Relaxed structures: Fm-3m Na2Te(110) on F-43m LiAlGe(110)

2 cells of Na2Te(110) on 3 of LiAlGe(110), with [001] along [1-1-2]; the film is strained by +0.9% and +0.9% in the plane and −0.5% along its normal. The learned potential PET-MAD placed the film on the substrate, for up to three pairs of terminations. DFT then relaxed up to 6 Å on each side of the interface, with the rest of the substrate held and the rest of the film rigid, and the same atoms of each slab alone.

The interface (33 Al, 33 Ge, 33 Li, 32 Na and 16 Te atoms), relaxed in r2SCAN+rVV10:
147
Lattice="4.2082 5.9513 0 -8.4164 5.9513 0 0 0 56" pbc="T T F"
Li -4.209 5.789 7.084
Li -0.001 5.789 7.084
Li -4.209 11.741 7.084
Ge -6.313 7.388 7.306
Ge -2.105 7.388 7.306
Ge 2.103 7.388 7.306
Al -0.001 2.587 7.865
Al -4.209 8.538 7.865
Al 0 8.538 7.865
Ge -4.208 4.513 9.492
Ge 0.001 4.513 9.492
Al -6.312 6.014 9.45
Al -2.104 6.014 9.45
Al 2.105 6.014 9.45
Ge -4.208 10.464 9.492
Li -2.104 3.006 9.55
Li 2.104 3.006 9.55
Li -2.104 8.957 9.55
Al 0 2.965 11.608
Li -4.208 5.945 11.617
Li 0.001 5.945 11.617
Ge -6.312 7.429 11.635
Ge -2.104 7.429 11.635
Ge 2.104 7.429 11.635
Al -4.208 8.917 11.608
Al 0 8.917 11.608
Li -4.208 11.896 11.617
Li -2.104 2.976 13.718
Li 2.104 2.976 13.718
Ge -4.208 4.463 13.718
Ge 0 4.463 13.718
Al -6.312 5.951 13.718
Al -2.104 5.951 13.718
Al 2.104 5.951 13.718
Li -2.104 8.927 13.718
Ge -4.208 10.415 13.718
Li 0 0 15.822
Ge -2.104 1.488 15.822
Al -4.208 2.976 15.822
Al 0 2.976 15.822
Li -4.208 5.951 15.822
Li 0 5.951 15.822
Ge -6.312 7.439 15.822
Ge -2.104 7.439 15.822
Al -4.208 8.927 15.822
Li -2.104 2.976 17.926
Li 2.104 2.976 17.926
Ge -4.208 4.463 17.926
Ge 0 4.463 17.926
Al -6.312 5.951 17.926
Al -2.104 5.951 17.926
Al 2.104 5.951 17.926
Li -2.104 8.927 17.926
Ge -4.208 10.415 17.926
Li 0 0 20.03
Ge -2.104 1.488 20.03
Al -4.208 2.976 20.03
Al 0 2.976 20.03
Li -4.208 5.951 20.03
Li 0 5.951 20.03
Ge -6.312 7.439 20.03
Ge -2.104 7.439 20.03
Al -4.208 8.927 20.03
Li -2.104 2.976 22.134
Li 2.104 2.976 22.134
Ge -4.208 4.463 22.134
Ge 0 4.463 22.134
Al -6.312 5.951 22.134
Al -2.104 5.951 22.134
Al 2.104 5.951 22.134
Li -2.104 8.927 22.134
Ge -4.208 10.415 22.134
Al 0.017 2.969 24.241
Li 0.009 5.943 24.237
Li -4.219 5.954 24.219
Ge -6.315 7.423 24.235
Ge -2.107 7.42 24.224
Ge 2.11 7.428 24.234
Al -0.005 8.901 24.21
Al -4.212 8.922 24.259
Li -4.215 11.883 24.258
Li -2.075 3.025 26.267
Ge -4.23 4.47 26.311
Al -2.067 5.955 26.342
Li -6.241 8.922 26.331
Li -2.19 8.918 26.316
Ge 0.042 4.517 26.37
Al -6.372 5.978 26.375
Al 2.131 5.985 26.38
Ge -4.222 10.433 26.415
Al 0.018 2.595 27.959
Al 0.009 8.543 27.978
Li -4.251 5.909 28.357
Al -4.213 8.744 28.414
Ge -2.119 7.356 28.463
Ge 2.141 7.396 28.521
Ge -6.321 7.37 28.552
Li -4.076 11.632 28.81
Li -0.008 5.803 28.978
Te -4.107 9.634 31.023
Na 1.222 3.1 31.158
Na -2.995 6.223 31.239
Na -1.016 8.85 31.164
Na 2.852 6.458 31.319
Te -0.04 5.885 31.683
Te -4.248 4.688 33.702
Na -5.241 7.707 33.747
Te 0.04 1.697 33.816
Na -3.124 10.722 33.783
Na 1.038 7.644 33.89
Na -1.15 4.52 34.005
Na 1.052 3.203 36.356
Na -3.156 6.179 36.356
Te -0.002 6.176 36.357
Na 3.153 6.173 36.357
Na -1.055 9.149 36.357
Te -4.21 9.152 36.357
Te -0.002 1.713 38.897
Te -4.21 4.689 38.897
Na -1.055 4.685 38.898
Na -5.263 7.661 38.898
Na 1.052 7.667 38.897
Na -3.156 10.642 38.897
Na 1.052 3.203 41.438
Na -3.156 6.179 41.438
Te -0.002 6.176 41.438
Na 3.153 6.173 41.438
Na -1.055 9.149 41.438
Te -4.21 9.152 41.438
Te -0.002 1.713 43.979
Te -4.21 4.689 43.979
Na -1.055 4.685 43.979
Na -5.263 7.661 43.979
Na 1.052 7.667 43.978
Na -3.156 10.642 43.978
Na 1.043 3.195 46.5
Na -3.165 6.171 46.5
Na 3.159 6.178 46.499
Na -1.049 9.154 46.499
Te -0.002 6.179 46.571
Te -4.21 9.154 46.571
Na -1.168 4.521 48.92
Na -5.376 7.497 48.92
Na 1.166 7.824 48.919
Na -3.042 10.799 48.919
Te 0.001 1.709 48.982
Te -4.207 4.685 48.982

The strained slab of Fm-3m Na2Te(110) alone (32 Na and 16 Te atoms), relaxed in r2SCAN+rVV10:
48
Lattice="4.2082 5.9513 0 -8.4164 5.9513 0 0 0 30.72" pbc="T T F"
Na 1.176 3.343 6.608
Na 3.043 5.993 6.617
Te 0.006 6.155 6.556
Na -3.037 6.318 6.617
Na -1.163 8.967 6.611
Te -4.201 9.131 6.551
Te 0.008 1.697 8.958
Te -4.203 4.673 8.958
Na -1.047 4.664 9.019
Na -5.253 7.641 9.027
Na 1.06 7.65 9.028
Na -3.151 10.625 9.026
Na 1.059 3.187 11.544
Na -3.149 6.163 11.544
Te 0.006 6.16 11.544
Na 3.161 6.157 11.545
Te -4.202 9.136 11.544
Na -1.047 9.133 11.545
Te 0.006 1.697 14.085
Te -4.202 4.673 14.085
Na -1.047 4.669 14.085
Na -5.256 7.645 14.085
Na 1.059 7.651 14.085
Na -3.149 10.627 14.085
Na 1.059 3.187 16.625
Na -3.149 6.163 16.625
Te 0.006 6.16 16.626
Na 3.161 6.157 16.626
Te -4.202 9.136 16.626
Na -1.047 9.133 16.626
Te 0.006 1.697 19.166
Te -4.202 4.673 19.166
Na -1.047 4.669 19.167
Na -5.256 7.645 19.167
Na 1.059 7.651 19.166
Na -3.149 10.627 19.166
Na 1.051 3.179 21.688
Na -3.157 6.155 21.688
Na 3.167 6.162 21.687
Na -1.041 9.138 21.687
Te 0.005 6.163 21.759
Te -4.203 9.139 21.759
Na -1.16 4.505 24.108
Na -5.368 7.481 24.108
Na 1.174 7.808 24.107
Na -3.034 10.784 24.107
Te 0.009 1.693 24.169
Te -4.199 4.669 24.169
